Relaxed surfaces of YCaZn4 (Imm2)

Miller indices refer to the conventional cell with roughly a = 4.5 Å, b = 7.2 Å, c = 7.5 Å. A slab's termination, or an adsorbate's site, needn't be the most stable one. Unless it was free, the lattice is the bulk crystal's, which may come from another functional.

A (011) slab (3 Ca, 3 Y and 12 Zn atoms), relaxed in r2SCAN with the first 6 atoms held:
18
Lattice="4.4484 0 0 2.2242 5.2142 0 0 0 28.7335" pbc="T T F"
Y 4.448 2.527 12.859
Zn 2.224 4.599 12.89
Zn 2.224 0.366 13.7
Zn 2.224 2.646 14.928
Ca 4.448 0.428 15.845
Zn 4.448 3.496 15.874
Y 2.224 2.355 7.746
Zn 4.448 4.395 7.829
Zn 4.448 0.22 8.324
Zn 4.448 2.435 9.692
Ca 2.224 0.236 10.651
Zn 2.224 3.274 10.663
Y 2.224 2.676 17.958
Zn 4.448 4.81 18.157
Zn 4.448 0.638 18.956
Zn 4.448 2.919 20.142
Zn 2.224 3.92 20.682
Ca 2.224 0.789 21.155

A (121) slab (5 Ca, 5 Y and 20 Zn atoms), relaxed in r2SCAN with the first 8 atoms held:
30
Lattice="5.6687 0 0 -2.4138 8.117 0 0 0 27.1775" pbc="T T F"
Zn -0.102 3.59 11.649
Zn 1.784 0.438 12.902
Zn 3.791 4.345 13.336
Y 0.931 5.803 13.46
Ca 4.606 1.38 13.652
Zn 1.694 2.87 13.704
Zn -1.848 6.728 14.275
Zn 0.039 3.576 15.528
Zn 3.254 2.067 8.103
Ca 0.318 3.26 8.066
Zn -0.692 6.185 8.241
Y 2.068 7.47 8.265
Zn 3.086 4.58 8.585
Zn 1.642 0.426 9.003
Zn 1.128 5.367 10.19
Zn -0.241 1.288 10.495
Y 2.649 2.659 10.924
Zn 1.025 7.833 11.04
Ca -1.737 6.398 11.085
Y 1.601 0.835 16.029
Zn 2.048 7.499 16.021
Ca 2.867 4.523 16.23
Zn -0.022 6.007 16.367
Zn 4.448 1.757 16.962
Zn -1.71 6.775 18.127
Zn 2.631 2.571 18.582
Y -0.168 3.976 18.639
Zn 0.612 1.077 18.789
Ca 1.099 7.739 19.059
Zn 2.616 5.005 19.216

A (010) slab (4 Ca, 4 Y and 16 Zn atoms), relaxed in r2SCAN with the first 8 atoms held:
24
Lattice="4.4484 0 0 0 7.5294 0 0 0 28.3192" pbc="T T F"
Zn 2.224 2.521 11.948
Zn 0 1.252 12.043
Ca 0 4.05 13.454
Y 2.224 7.265 13.454
Zn 0 1.252 14.865
Zn 2.224 2.521 14.96
Zn 0 6.285 15.556
Zn 2.224 5.017 15.65
Zn 0 1.22 7.954
Zn 2.224 2.589 8.008
Zn 0 6.212 8.292
Zn 2.224 5.061 8.41
Ca 2.224 0.216 9.868
Y 0 3.564 9.877
Zn 2.224 5.019 11.326
Zn 0 6.28 11.433
Ca 2.224 0.255 17.042
Y 0 3.56 17.076
Zn 2.224 5.044 18.593
Zn 0 6.283 18.744
Zn 2.224 2.549 19.086
Zn 0 1.288 19.189
Y 2.224 7.404 20.487
Ca 0 3.923 20.746

A (031) slab (5 Ca, 5 Y and 20 Zn atoms), relaxed in r2SCAN with the first 12 atoms held:
30
Lattice="4.4484 0 0 2.2242 11.8562 0 0 0 26.6597" pbc="T T F"
Ca 4.448 4.956 12.137
Zn 4.448 9.893 12.232
Zn 2.224 11.13 12.528
Zn 4.448 1.861 12.63
Zn 2.224 3.041 13.106
Y 2.224 8.018 13.115
Ca 2.224 0.272 14.428
Zn 2.224 5.209 14.523
Zn 4.448 6.446 14.819
Zn 4.448 9.034 14.921
Y 4.448 3.334 15.406
Zn 2.224 10.213 15.397
Zn 2.224 7.347 7.719
Zn 4.448 8.454 7.989
Zn 4.448 11.034 8.354
Y 4.448 5.509 8.606
Zn 4.448 0.566 8.816
Ca 2.224 9.589 9.867
Zn 4.448 2.791 10.019
Zn 2.224 3.939 10.073
Zn 2.224 6.508 10.338
Zn 4.448 7.692 10.823
Y 2.224 0.904 10.863
Zn 4.448 0.554 16.758
Ca 2.224 7.462 16.814
Zn 2.224 1.776 17.093
Zn 2.224 4.324 17.291
Zn 4.448 5.471 17.392
Y 4.448 10.672 17.507
Ca 4.448 2.722 18.899
